Relaxed point defects in Ca11Si9As16 (P1)

Each is one defect in a periodic cell, named by the atoms that it adds and removes. Nearby atoms may have rearranged, and its site needn't be the most stable one. Unless it was free, the lattice is the bulk crystal's, which may come from another functional.

One Si vacancy (As48Ca33Si26, charge +1, atomic moments summing to 0.5 μB), loosely relaxed in r2SCAN:
107
Lattice="9.7833 -6.7796 0.0372 -11.5728 -6.787 -0.0237 -0.038 0.0327 -17.5772" pbc="T T T"
As -2.097 -8.613 -17.551
Ca -4.484 -6.829 -17.574
As 5.019 -8.604 -17.536
As -6.944 -5.134 -17.412
As 0.173 -5.141 -17.424
As 7.299 -5.133 -17.393
Si -3.547 -9.971 -16.34
Si 3.571 -9.959 -16.319
Si 0.908 -3.2 -16.339
Ca -7.968 -7.051 -15.398
Ca -0.849 -7.031 -15.363
Ca 6.27 -7.045 -15.371
As -5.386 -8.774 -15.324
As 1.73 -8.764 -15.312
As -0.929 -1.992 -15.332
As -0.621 -11.907 -15.099
As -3.299 -5.146 -15.131
As 3.818 -5.128 -15.105
Si -2.51 -10.639 -14.362
Si -5.173 -3.864 -14.388
Si 1.941 -3.848 -14.343
Si 1.052 -10.608 -13.999
Si -1.609 -3.855 -14.041
Si 5.5 -3.844 -14.006
As 7.359 -5.161 -13.277
As -6.872 -5.129 -13.274
As 0.243 -5.122 -13.213
As 5.262 -8.763 -13.062
As 2.627 -1.948 -13.066
As -1.879 -8.736 -13.043
Ca -4.416 -6.999 -13.019
Ca 2.685 -6.983 -13.025
Ca 0.046 -0.21 -13.034
Si -0.011 -9.862 -12.05
Si -2.65 -3.129 -12.091
Si 4.453 -3.14 -12.037
As -3.362 -5.062 -10.956
As -0.761 -11.763 -10.921
Ca -3.367 -10.348 -10.939
Ca 6.099 -6.778 -10.879
Ca -8.058 -6.633 -10.857
As 3.667 -5.063 -10.95
Ca -5.907 -3.456 -10.858
As -1.286 -1.71 -10.882
As -5.732 -8.506 -10.815
As 1.388 -8.458 -10.818
Ca 1.214 -3.363 -10.814
Ca -0.943 -6.679 -10.695
Ca -1.937 -13.395 -8.803
As -9.207 -8.346 -8.654
Ca -4.553 -6.636 -8.702
Ca 2.494 -6.625 -8.655
As 7.167 -5.127 -8.67
Ca -2.368 -3.435 -8.663
Ca 0.243 -10.092 -8.592
Ca 4.725 -3.475 -8.622
As 4.921 -8.505 -8.5
As -6.98 -4.908 -8.526
As 0.33 -4.481 -8.1
As -1.841 -7.881 -7.937
Si 6.502 -7.019 -7.573
Si -7.666 -6.893 -7.547
Si 0.841 -2.487 -7.057
Si -3.36 -9.358 -6.662
Si 3.684 -9.397 -6.565
As 1.51 -8.451 -6.531
As -5.858 -8.234 -6.538
As -1.387 -1.469 -6.514
As -0.911 -11.829 -6.384
As 3.605 -5.136 -6.329
As -3.634 -5.011 -6.347
Si -1.824 -6.531 -5.939
Si -8.867 -6.384 -5.647
Si 5.474 -6.398 -5.58
Si 1.899 -6.467 -5.323
Si -5.282 -6.312 -5.259
Si 8.988 -6.274 -5.261
As 1.917 -1.72 -4.765
As -0.082 -5.418 -4.662
As -2.484 -8.355 -4.517
As 4.774 -8.403 -4.48
As 7.113 -5.137 -4.457
As -7.205 -5.224 -4.434
Ca 0.251 -10.048 -4.326
Ca -2.338 -3.388 -4.313
Ca 4.697 -3.29 -4.326
Si 2.922 -7.172 -3.363
Si -4.243 -7.137 -3.355
Si 0.222 -0.412 -3.435
As -0.756 -12.069 -2.302
As 3.704 -5.242 -2.264
As -3.426 -5.241 -2.244
Ca 1.194 -3.617 -2.202
As -1.164 -1.783 -2.174
Ca -3.255 -10.34 -2.139
As -5.657 -8.544 -2.147
As 1.494 -8.541 -2.123
Ca -0.963 -6.85 -2.12
Ca 6.193 -6.82 -2.079
Ca -5.911 -3.566 -2.148
Ca -8.053 -6.815 -2.033
Ca 0.387 -10.351 -0.003
Ca 2.675 -6.845 0.008
Ca -2.28 -3.58 -0.013
Ca 4.837 -3.574 0.005
As 2.384 -1.881 0.007
Ca 0.011 -0.083 -0.021

One Si vacancy (As48Ca33Si26, charge -3, atomic moments summing to 0.4 μB), loosely relaxed in r2SCAN:
107
Lattice="9.7833 -6.7796 0.0372 -11.5728 -6.787 -0.0237 -0.038 0.0327 -17.5772" pbc="T T T"
Ca -4.485 -6.767 -17.575
As 2.355 -1.758 -17.553
As -2.104 -8.568 -17.517
As 5.03 -8.543 -17.471
As -6.949 -5.108 -17.448
As 0.177 -5.095 -17.402
As 7.279 -5.088 -17.401
Si -3.549 -9.946 -16.343
Si 3.576 -9.949 -16.326
Si 0.935 -3.149 -16.35
Ca -7.949 -7.019 -15.408
Ca -0.821 -7.007 -15.375
Ca 6.307 -7.001 -15.353
As -5.382 -8.756 -15.315
As 1.737 -8.76 -15.298
As -0.919 -1.977 -15.318
As -0.617 -11.922 -15.144
As -3.276 -5.131 -15.148
As 3.84 -5.115 -15.121
Si -2.489 -10.643 -14.392
Si -5.156 -3.856 -14.397
Si 1.962 -3.834 -14.367
Si 1.069 -10.642 -14.032
Si -1.591 -3.851 -14.034
Si 5.52 -3.839 -14.007
As -6.846 -5.129 -13.276
As 0.282 -5.121 -13.259
As 7.396 -5.123 -13.252
As -1.827 -8.766 -13.107
As 5.309 -8.757 -13.084
As 2.633 -1.962 -13.061
Ca -4.398 -6.991 -13.048
Ca 2.741 -6.984 -13.025
Ca 0.086 -0.238 -13.047
Si 0.027 -9.937 -12.079
Si -2.635 -3.16 -12.071
Si 4.47 -3.139 -12.048
As -0.708 -11.877 -10.996
As -3.386 -5.104 -10.996
Ca -3.211 -10.265 -10.871
As 1.466 -8.553 -10.911
As -5.679 -8.524 -10.881
Ca -0.933 -6.817 -10.869
Ca 6.214 -6.769 -10.864
As 3.748 -5.064 -10.948
As -1.179 -1.78 -10.893
Ca -8.032 -6.723 -10.776
Ca 1.231 -3.518 -10.757
Ca -5.836 -3.439 -10.832
Ca -1.935 -13.419 -8.703
Ca 0.288 -10.218 -8.686
As -2.168 -8.546 -8.694
As 5.073 -8.442 -8.731
Ca 2.602 -6.767 -8.694
Ca -4.572 -6.749 -8.665
Ca -2.337 -3.474 -8.676
As 0.082 -5.246 -8.64
As 7.154 -5.055 -8.634
Ca 4.719 -3.346 -8.6
As -9.302 -8.356 -8.531
As -6.979 -4.979 -8.519
Si -0.66 -7.144 -7.529
Si 6.466 -7.048 -7.537
Si -7.91 -6.815 -7.346
Si -3.272 -10.224 -6.964
As -1.251 -11.576 -6.489
As 1.264 -8.321 -6.487
As -6.112 -8.099 -6.499
Si 1.093 -2.607 -6.48
As -1.396 -1.444 -6.509
Si 3.422 -10.101 -6.392
As -3.511 -5.114 -6.362
As 3.53 -5.077 -6.346
Si -1.708 -6.464 -5.564
Si 5.395 -6.375 -5.566
Si 1.85 -6.356 -5.248
Si -5.281 -6.269 -5.243
Si 8.966 -6.265 -5.234
As -6.982 -4.832 -4.558
As -0.038 -5.151 -4.503
As 7.054 -5.075 -4.485
As 4.704 -8.307 -4.393
As 2.047 -1.546 -4.409
Ca 0.195 -10.139 -4.323
As -2.449 -8.336 -4.348
Ca -2.441 -3.263 -4.302
Ca 4.621 -3.207 -4.283
Si 0.288 -0.338 -3.399
Si -4.201 -7.073 -3.332
Si 2.92 -7.108 -3.316
Ca -8.09 -6.686 -2.363
As -0.814 -11.96 -2.209
Ca -3.279 -10.246 -2.161
As -3.412 -5.163 -2.187
As 3.647 -5.166 -2.189
Ca 1.169 -3.471 -2.206
Ca -5.855 -3.445 -2.153
As 1.478 -8.507 -2.116
As -5.681 -8.434 -2.118
Ca -0.965 -6.807 -2.138
Ca 6.124 -6.765 -2.123
As -1.219 -1.663 -2.135
Ca 0.392 -10.318 -0.02
Ca 2.66 -6.82 0.016
Ca -2.262 -3.514 -0.027
Ca 4.822 -3.511 -0.01
Ca -0.002 -0.038 -0.021

One As vacancy (As47Ca33Si27, charge +3), relaxed in r2SCAN:
107
Lattice="9.7833 -6.7796 0.0372 -11.5728 -6.787 -0.0237 -0.038 0.0327 -17.5772" pbc="T T T"
Ca 0.324 -10.308 -17.559
Ca -4.506 -6.819 -17.566
Ca -2.341 -3.516 -17.557
As 4.997 -8.585 -17.547
As 2.356 -1.794 -17.51
Ca -0.035 -0.003 -17.547
As -6.961 -5.117 -17.427
As 0.164 -5.118 -17.397
As 7.285 -5.106 -17.396
Si 3.575 -9.957 -16.317
Si -3.542 -9.946 -16.344
Si 0.907 -3.178 -16.314
Ca -0.847 -7.054 -15.371
Ca -7.945 -7.03 -15.381
Ca 6.272 -7.048 -15.366
As -5.392 -8.783 -15.332
As 1.731 -8.775 -15.315
As -0.937 -2.005 -15.318
As -0.61 -11.918 -15.107
As -3.288 -5.171 -15.141
As 3.831 -5.165 -15.137
Si -2.489 -10.644 -14.377
Si -5.155 -3.884 -14.397
Si 1.971 -3.884 -14.364
Si 1.076 -10.636 -14.009
Si -1.597 -3.89 -14.046
Si 5.524 -3.883 -14.042
As -6.848 -5.151 -13.285
As 0.27 -5.162 -13.257
As 7.393 -5.158 -13.277
As 2.656 -1.995 -13.085
Ca 0.047 -0.245 -13.068
As -1.834 -8.768 -13.043
As 5.288 -8.797 -13.049
Ca -4.406 -7.037 -13.041
Ca 2.716 -7.047 -13.042
Si -2.636 -3.181 -12.092
Si 4.494 -3.194 -12.071
Si 0.015 -9.94 -12.047
As -0.74 -11.888 -10.979
As -3.356 -5.116 -10.969
As 3.71 -5.121 -10.988
Ca -3.264 -10.342 -10.895
Ca -8.051 -6.795 -10.932
Ca 6.181 -6.794 -10.904
Ca -5.896 -3.546 -10.863
Ca 1.249 -3.451 -10.924
As -1.233 -1.779 -10.879
As -5.69 -8.586 -10.845
As 1.433 -8.545 -10.791
Ca -0.916 -6.755 -10.849
Ca -4.523 -6.736 -8.777
Ca 2.573 -6.653 -8.788
Ca 9.652 -6.711 -8.754
Ca 0.335 -10.373 -8.725
As -6.996 -5.19 -8.674
Ca 4.754 -3.517 -8.673
Ca -2.416 -3.431 -8.74
As 7.216 -5.135 -8.648
As 4.923 -8.54 -8.471
As 2.247 -1.792 -8.474
As -1.744 -8.236 -8.265
As 0.248 -4.674 -8.348
Si -7.723 -7.064 -7.564
Si 6.49 -7.009 -7.582
Si -0.343 -6.598 -7.15
Si 0.777 -2.7 -6.702
Si -3.212 -9.252 -6.589
Si 4.156 -9.813 -6.496
As -5.805 -8.283 -6.541
As -1.442 -1.516 -6.459
As -0.912 -11.839 -6.392
As 3.536 -5.148 -6.413
As -3.771 -4.915 -6.397
Si -8.863 -6.396 -5.661
Si 5.43 -6.379 -5.603
Si 1.638 -6.251 -5.466
Si -1.738 -5.975 -5.436
Si -5.34 -6.343 -5.273
Si 8.961 -6.281 -5.257
As 0.081 -4.662 -4.562
As 1.919 -1.644 -4.642
As 4.655 -8.309 -4.477
As -2.353 -8.105 -4.536
As -7.222 -5.206 -4.458
As 7.087 -5.11 -4.484
Ca 4.649 -3.297 -4.352
Ca 0.21 -10.087 -4.288
Ca -2.562 -3.16 -4.204
Si 2.712 -7.135 -3.508
Si 0.177 -0.362 -3.388
Si -4.276 -7.086 -3.347
As 3.595 -5.266 -2.375
As -0.773 -12.025 -2.285
As -3.481 -5.185 -2.25
As -5.655 -8.541 -2.185
As 1.394 -8.501 -2.178
Ca -3.27 -10.323 -2.124
Ca 6.139 -6.761 -2.056
Ca -0.968 -6.703 -2.053
Ca -5.976 -3.52 -2.129
As -1.212 -1.696 -2.1
Ca -8.062 -6.8 -2.033
Ca 1.209 -3.473 -2.034
As -2.067 -8.616 0
Ca 2.651 -6.843 -0.019
Ca 4.819 -3.562 0.005

One As vacancy (As47Ca33Si27, charge -1), loosely relaxed in r2SCAN:
107
Lattice="9.7833 -6.7796 0.0372 -11.5728 -6.787 -0.0237 -0.038 0.0327 -17.5772" pbc="T T T"
Ca -4.497 -6.765 -17.57
As 5.015 -8.561 -17.513
As -2.113 -8.543 -17.527
As 2.351 -1.782 -17.53
As -6.962 -5.09 -17.431
As 0.167 -5.1 -17.431
As 7.29 -5.09 -17.391
Si -3.55 -9.934 -16.332
Si 3.574 -9.937 -16.312
Si 0.904 -3.166 -16.343
Ca -7.961 -7.022 -15.385
Ca -0.838 -7.007 -15.371
As -5.403 -8.765 -15.319
As 1.729 -8.751 -15.304
Ca 6.275 -7.013 -15.348
As -0.937 -1.98 -15.323
As -0.634 -11.907 -15.132
As -3.299 -5.128 -15.138
As 3.814 -5.142 -15.139
Si -2.506 -10.626 -14.363
Si 1.937 -3.868 -14.375
Si -5.171 -3.85 -14.379
Si 1.054 -10.629 -14.024
Si -1.608 -3.852 -14.034
Si 5.494 -3.862 -14.019
As -6.863 -5.128 -13.282
As 0.247 -5.139 -13.253
As 7.372 -5.126 -13.246
As -1.832 -8.744 -13.074
As 2.596 -2.001 -13.076
As 5.27 -8.754 -13.034
Ca -4.411 -7.016 -13.029
Ca 2.705 -7.006 -13.02
Ca 0.039 -0.222 -13.045
Si 0.009 -9.93 -12.062
Si 4.433 -3.195 -12.053
Si -2.661 -3.149 -12.077
As -0.754 -11.863 -10.989
As -3.4 -5.077 -10.98
As -5.729 -8.578 -10.888
As 1.427 -8.53 -10.859
Ca -8.098 -6.796 -10.899
As 3.691 -5.135 -10.943
As -1.248 -1.754 -10.867
Ca -3.25 -10.255 -10.829
Ca 6.179 -6.744 -10.816
Ca -5.928 -3.513 -10.82
Ca 1.209 -3.519 -10.806
Ca -0.953 -6.747 -10.747
Ca -4.646 -6.685 -8.772
Ca -1.879 -13.47 -8.725
Ca 0.21 -10.153 -8.695
As -7.124 -5.121 -8.671
Ca 4.723 -3.5 -8.671
Ca -2.362 -3.441 -8.698
As -2.3 -8.442 -8.635
Ca 2.445 -6.772 -8.551
As 7.241 -5.062 -8.586
As 2.281 -1.737 -8.618
As 0.103 -5.028 -8.482
As 4.968 -8.487 -8.439
Si -7.777 -7.044 -7.562
Si -0.372 -7.228 -7.488
Si 6.544 -6.982 -7.479
Si -3.526 -9.56 -6.847
Si 0.94 -3.001 -6.811
Si 4.257 -9.822 -6.469
As -5.885 -8.264 -6.521
As -1.383 -1.456 -6.505
As -3.609 -5.037 -6.418
As -0.863 -11.807 -6.348
As 3.564 -5.035 -6.329
Si -1.596 -6.374 -5.651
Si -8.814 -6.363 -5.598
Si 5.452 -6.283 -5.556
Si 1.758 -6.403 -5.454
Si -5.27 -6.325 -5.278
Si 9.013 -6.277 -5.217
As -2.431 -8.293 -4.494
As -7.127 -5.075 -4.514
As 0.024 -5.065 -4.5
As 4.769 -8.278 -4.449
As 7.142 -5.064 -4.433
As 2.052 -1.509 -4.407
Ca 0.238 -9.967 -4.306
Ca -2.371 -3.275 -4.298
Ca 4.666 -3.232 -4.271
Si 2.818 -7.068 -3.463
Si -4.202 -7.089 -3.354
Si 0.274 -0.293 -3.338
As 3.678 -5.215 -2.259
As -0.766 -11.908 -2.233
As -3.466 -5.151 -2.246
Ca -5.931 -3.475 -2.151
Ca 1.212 -3.488 -2.151
Ca -3.253 -10.251 -2.132
As -5.637 -8.467 -2.129
As 1.467 -8.463 -2.145
Ca -8.086 -6.763 -2.14
Ca 6.177 -6.765 -2.089
Ca -0.982 -6.745 -2.148
As -1.17 -1.679 -2.129
Ca 0.374 -10.287 0.001
Ca -11.559 -6.793 -0.022
Ca 2.668 -6.813 -0.006
Ca -2.279 -3.521 -0.016
Ca 4.831 -3.534 -0.005

One As vacancy (As47Ca33Si27, charge -3), loosely relaxed in r2SCAN:
107
Lattice="9.7833 -6.7796 0.0372 -11.5728 -6.787 -0.0237 -0.038 0.0327 -17.5772" pbc="T T T"
Ca -4.507 -6.773 -17.579
As -2.12 -8.547 -17.511
As 5.002 -8.546 -17.516
As 2.336 -1.755 -17.511
As -6.968 -5.084 -17.427
As 0.154 -5.085 -17.4
As 7.27 -5.081 -17.41
Si -3.563 -9.935 -16.335
Si 3.569 -9.931 -16.318
Si 0.896 -3.147 -16.327
Ca -7.967 -7.012 -15.383
Ca -0.84 -7.007 -15.354
Ca 6.274 -7 -15.361
As -5.409 -8.754 -15.318
As 1.727 -8.748 -15.302
As -0.946 -1.968 -15.306
As -0.638 -11.899 -15.132
As -3.292 -5.128 -15.14
As 3.807 -5.124 -15.149
Si -2.515 -10.623 -14.365
Si -5.168 -3.854 -14.39
Si 1.928 -3.857 -14.364
Si 1.049 -10.623 -14.015
Si -1.603 -3.851 -14.022
Si 5.49 -3.85 -14.023
As -6.859 -5.129 -13.284
As 7.361 -5.133 -13.256
As 0.253 -5.139 -13.227
As -1.829 -8.751 -13.076
As 5.289 -8.766 -13.06
As 2.592 -1.979 -13.09
Ca -4.381 -7.021 -13.012
Ca 2.722 -6.995 -13.021
Ca 0.055 -0.213 -13.018
Si -2.643 -3.155 -12.059
Si 4.431 -3.163 -12.066
Si 0.006 -9.933 -12.048
As -0.715 -11.862 -10.964
As -3.365 -5.093 -10.965
As 3.728 -5.11 -10.972
As -5.718 -8.572 -10.896
As 1.441 -8.526 -10.88
Ca -8.076 -6.787 -10.883
As -1.218 -1.77 -10.861
Ca -3.249 -10.288 -10.84
Ca 6.168 -6.788 -10.827
Ca -5.892 -3.502 -10.833
Ca 1.247 -3.499 -10.782
Ca -0.936 -6.78 -10.594
Ca -1.857 -13.458 -8.713
As -2.301 -8.558 -8.72
As 4.97 -8.445 -8.67
Ca -4.569 -6.725 -8.71
As -7.066 -5.128 -8.661
Ca 4.732 -3.487 -8.675
Ca 0.33 -10.038 -8.556
Ca 2.568 -6.809 -8.593
As 7.228 -5.11 -8.597
Ca -2.415 -3.442 -8.624
As 2.304 -1.716 -8.648
As 0.161 -4.943 -8.427
Si -7.744 -7.057 -7.515
Si 6.508 -7.074 -7.509
Si -3.455 -9.782 -7.123
Si 0.129 -7.077 -7.092
Si 0.936 -3.054 -6.956
Si 3.637 -9.787 -6.895
As -5.882 -8.281 -6.535
As -1.369 -1.495 -6.516
As -3.461 -5.144 -6.372
As 3.566 -5.066 -6.354
As -0.875 -11.828 -6.325
Si -8.809 -6.374 -5.568
Si -1.56 -6.433 -5.553
Si 5.391 -6.409 -5.573
Si 1.675 -6.188 -5.382
Si -5.198 -6.335 -5.293
Si 8.992 -6.312 -5.214
As -7.083 -5.057 -4.574
As 4.582 -8.35 -4.485
As 7.079 -5.134 -4.472
As -0.067 -4.941 -4.371
Ca 0.253 -9.965 -4.312
As -2.346 -8.326 -4.333
Ca -2.493 -3.24 -4.313
Ca 4.661 -3.246 -4.291
As 2.074 -1.5 -4.339
Si 2.8 -7.071 -3.476
Si -4.162 -7.11 -3.347
Si 0.271 -0.297 -3.325
As 3.611 -5.169 -2.269
As -0.771 -11.901 -2.227
Ca -3.255 -10.248 -2.17
Ca 6.084 -6.779 -2.152
Ca -8.078 -6.736 -2.169
As -3.494 -5.143 -2.218
Ca 3.833 -10.243 -2.138
As -5.646 -8.47 -2.139
As 1.449 -8.452 -2.133
Ca -0.995 -6.734 -2.128
Ca 1.178 -3.439 -2.127
As -1.218 -1.644 -2.12
Ca -1.79 -13.553 0.006
Ca 0.369 -10.281 -0.014
Ca 2.651 -6.791 -0.017
Ca -2.287 -3.507 -0.026
Ca 4.817 -3.513 -0.038

One As vacancy (As47Ca33Si27, charge +2, atomic moments summing to 0.5 μB), loosely relaxed in r2SCAN:
107
Lattice="9.7833 -6.7796 0.0372 -11.5728 -6.787 -0.0237 -0.038 0.0327 -17.5772" pbc="T T T"
As -2.109 -8.572 -17.568
Ca -4.504 -6.807 -17.57
Ca -2.335 -3.509 -17.567
Ca -0.042 0.001 -17.552
As 4.999 -8.582 -17.538
As 2.354 -1.786 -17.513
As -6.964 -5.114 -17.438
As 0.166 -5.111 -17.399
As 7.275 -5.103 -17.397
Si 3.573 -9.959 -16.318
Si -3.542 -9.946 -16.343
Si 0.909 -3.172 -16.317
Ca -7.943 -7.026 -15.386
Ca -0.842 -7.045 -15.368
Ca 6.271 -7.042 -15.362
As -5.39 -8.779 -15.334
As 1.731 -8.776 -15.312
As -0.938 -2.001 -15.318
As -0.617 -11.918 -15.117
As -3.287 -5.164 -15.146
As 3.831 -5.162 -15.14
Si -2.486 -10.633 -14.372
Si -5.156 -3.881 -14.396
Si 1.97 -3.881 -14.366
Si 1.072 -10.641 -14.014
Si -1.595 -3.887 -14.045
Si 5.526 -3.881 -14.045
As 0.272 -5.157 -13.259
As -6.85 -5.148 -13.288
As 7.397 -5.148 -13.272
As 2.654 -1.995 -13.084
Ca 0.051 -0.242 -13.066
As -1.828 -8.759 -13.039
As 5.288 -8.793 -13.049
Ca -4.4 -7.033 -13.044
Ca 2.712 -7.042 -13.039
Si 0.019 -9.939 -12.052
Si -2.639 -3.188 -12.089
Si 4.499 -3.19 -12.074
As -0.728 -11.889 -10.983
As -3.368 -5.119 -10.973
As 3.722 -5.118 -10.987
Ca -3.243 -10.332 -10.865
As -5.679 -8.584 -10.855
Ca -8.047 -6.8 -10.915
Ca 6.193 -6.793 -10.897
Ca -5.895 -3.547 -10.86
Ca 1.247 -3.471 -10.897
As -1.231 -1.786 -10.884
As 1.436 -8.556 -10.797
Ca -0.89 -6.719 -10.777
Ca -4.521 -6.737 -8.764
Ca 2.573 -6.667 -8.794
Ca 0.334 -10.366 -8.722
Ca 9.653 -6.707 -8.747
As -6.989 -5.176 -8.671
As 7.207 -5.134 -8.655
Ca 4.758 -3.497 -8.672
Ca -2.385 -3.445 -8.728
As 4.941 -8.538 -8.476
As 0.207 -4.838 -8.468
As 2.275 -1.745 -8.531
As -1.812 -8.314 -8.29
Si -7.726 -7.048 -7.557
Si 6.504 -7.008 -7.559
Si -0.379 -6.686 -7.199
Si 0.867 -2.707 -6.703
Si -3.252 -9.331 -6.577
Si 4.146 -9.821 -6.515
As -5.817 -8.276 -6.529
As -1.417 -1.488 -6.482
As -0.912 -11.832 -6.375
As 3.509 -5.126 -6.418
As -3.736 -4.937 -6.389
Si -8.846 -6.37 -5.637
Si 5.405 -6.358 -5.61
Si 1.621 -6.28 -5.483
Si -1.732 -6.05 -5.448
Si -5.336 -6.331 -5.27
Si 8.952 -6.273 -5.241
As 1.95 -1.572 -4.556
As 4.662 -8.309 -4.49
As -2.383 -8.149 -4.517
As -7.195 -5.14 -4.471
As 7.065 -5.105 -4.468
As 0.042 -4.794 -4.489
Ca 0.198 -10.07 -4.274
Ca 4.631 -3.282 -4.34
Ca -2.523 -3.169 -4.23
Si 2.716 -7.138 -3.523
Si 0.191 -0.33 -3.368
Si -4.278 -7.082 -3.345
As 3.589 -5.267 -2.371
As -0.793 -11.98 -2.257
As -3.479 -5.176 -2.252
As -5.668 -8.519 -2.172
As 1.403 -8.497 -2.172
Ca -3.281 -10.304 -2.123
Ca -8.096 -6.793 -2.082
Ca 6.13 -6.77 -2.067
Ca -0.965 -6.699 -2.071
Ca -5.965 -3.507 -2.136
Ca 1.202 -3.464 -2.056
As -1.212 -1.687 -2.107
Ca 0.36 -10.329 0.015
Ca 2.651 -6.841 -0.022
Ca 4.814 -3.553 0.003

One As vacancy (As47Ca33Si27, charge -2, atomic moments summing to 0.3 μB), loosely relaxed in r2SCAN:
107
Lattice="9.7833 -6.7796 0.0372 -11.5728 -6.787 -0.0237 -0.038 0.0327 -17.5772" pbc="T T T"
As -2.118 -8.547 -17.524
As 5 -8.55 -17.523
As 2.339 -1.76 -17.521
As -6.968 -5.086 -17.434
As 0.155 -5.086 -17.407
As 7.272 -5.079 -17.415
Si -3.556 -9.934 -16.337
Si 3.569 -9.934 -16.319
Si 0.9 -3.151 -16.33
Ca -7.963 -7.018 -15.388
Ca -0.841 -7.012 -15.358
Ca 6.276 -7.005 -15.368
As -5.404 -8.76 -15.322
As 1.727 -8.753 -15.305
As -0.941 -1.971 -15.307
As 3.81 -5.126 -15.152
As -0.633 -11.904 -15.128
As -3.291 -5.13 -15.142
Si -2.508 -10.624 -14.365
Si -5.164 -3.854 -14.391
Si 1.932 -3.858 -14.364
Si 1.053 -10.626 -14.014
Si -1.601 -3.855 -14.027
Si 5.495 -3.855 -14.027
As -6.855 -5.132 -13.285
As 7.366 -5.137 -13.259
As 0.255 -5.141 -13.229
As -1.827 -8.753 -13.068
As 5.292 -8.765 -13.055
As 2.599 -1.985 -13.075
Ca -4.377 -7.023 -13.017
Ca 2.718 -6.999 -13.028
Ca 0.057 -0.215 -13.013
Si -2.641 -3.161 -12.064
Si 4.44 -3.167 -12.067
Si 0.009 -9.933 -12.047
As -3.357 -5.099 -10.966
As 3.727 -5.115 -10.967
As -0.715 -11.855 -10.944
As -5.725 -8.565 -10.888
As 1.451 -8.534 -10.869
Ca -8.068 -6.76 -10.87
Ca -3.262 -10.296 -10.839
Ca 6.171 -6.793 -10.822
Ca -5.883 -3.513 -10.844
Ca 1.246 -3.507 -10.793
As -1.221 -1.782 -10.846
Ca -0.925 -6.776 -10.605
Ca -1.868 -13.456 -8.71
As -2.307 -8.555 -8.722
Ca -4.566 -6.728 -8.723
Ca 4.738 -3.476 -8.674
Ca 0.31 -10.028 -8.561
As 4.986 -8.527 -8.601
Ca 2.59 -6.802 -8.643
As -7.048 -5.089 -8.612
As 7.214 -5.122 -8.58
Ca -2.368 -3.481 -8.645
As 2.3 -1.709 -8.636
As 0.203 -4.973 -8.416
Si 6.5 -7.078 -7.49
Si -7.747 -7.05 -7.508
Si -3.455 -9.749 -7.101
Si 0.134 -7.07 -7.09
Si 3.419 -9.706 -6.863
Si 0.946 -3.027 -6.905
As -5.883 -8.277 -6.542
As -1.375 -1.491 -6.518
As -3.457 -5.157 -6.379
As 3.557 -5.071 -6.363
As -0.873 -11.823 -6.334
Si -8.812 -6.363 -5.568
Si -1.556 -6.415 -5.56
Si 5.394 -6.392 -5.562
Si 1.678 -6.184 -5.379
Si -5.198 -6.34 -5.299
Si 8.99 -6.301 -5.219
As -7.079 -5.042 -4.585
As 4.598 -8.341 -4.485
As 7.082 -5.12 -4.473
As -2.349 -8.31 -4.357
As -0.062 -4.934 -4.372
As 2.07 -1.495 -4.355
Ca 0.238 -9.983 -4.299
Ca -2.489 -3.244 -4.305
Ca 4.656 -3.24 -4.296
Si 2.794 -7.084 -3.482
Si -4.163 -7.106 -3.353
Si 0.264 -0.297 -3.332
As 3.612 -5.184 -2.293
As -0.775 -11.905 -2.235
Ca -3.257 -10.248 -2.166
As -5.646 -8.466 -2.152
Ca -8.079 -6.735 -2.171
As -3.492 -5.143 -2.23
Ca 3.836 -10.242 -2.132
As 1.444 -8.461 -2.148
Ca 6.097 -6.773 -2.143
Ca -0.993 -6.732 -2.128
Ca 1.179 -3.438 -2.125
As -1.219 -1.647 -2.129
Ca -1.792 -13.561 0.005
Ca 0.367 -10.285 -0.011
Ca -4.468 -6.804 -0.006
Ca 2.648 -6.798 -0.024
Ca -2.289 -3.51 -0.026
Ca 4.818 -3.516 -0.043
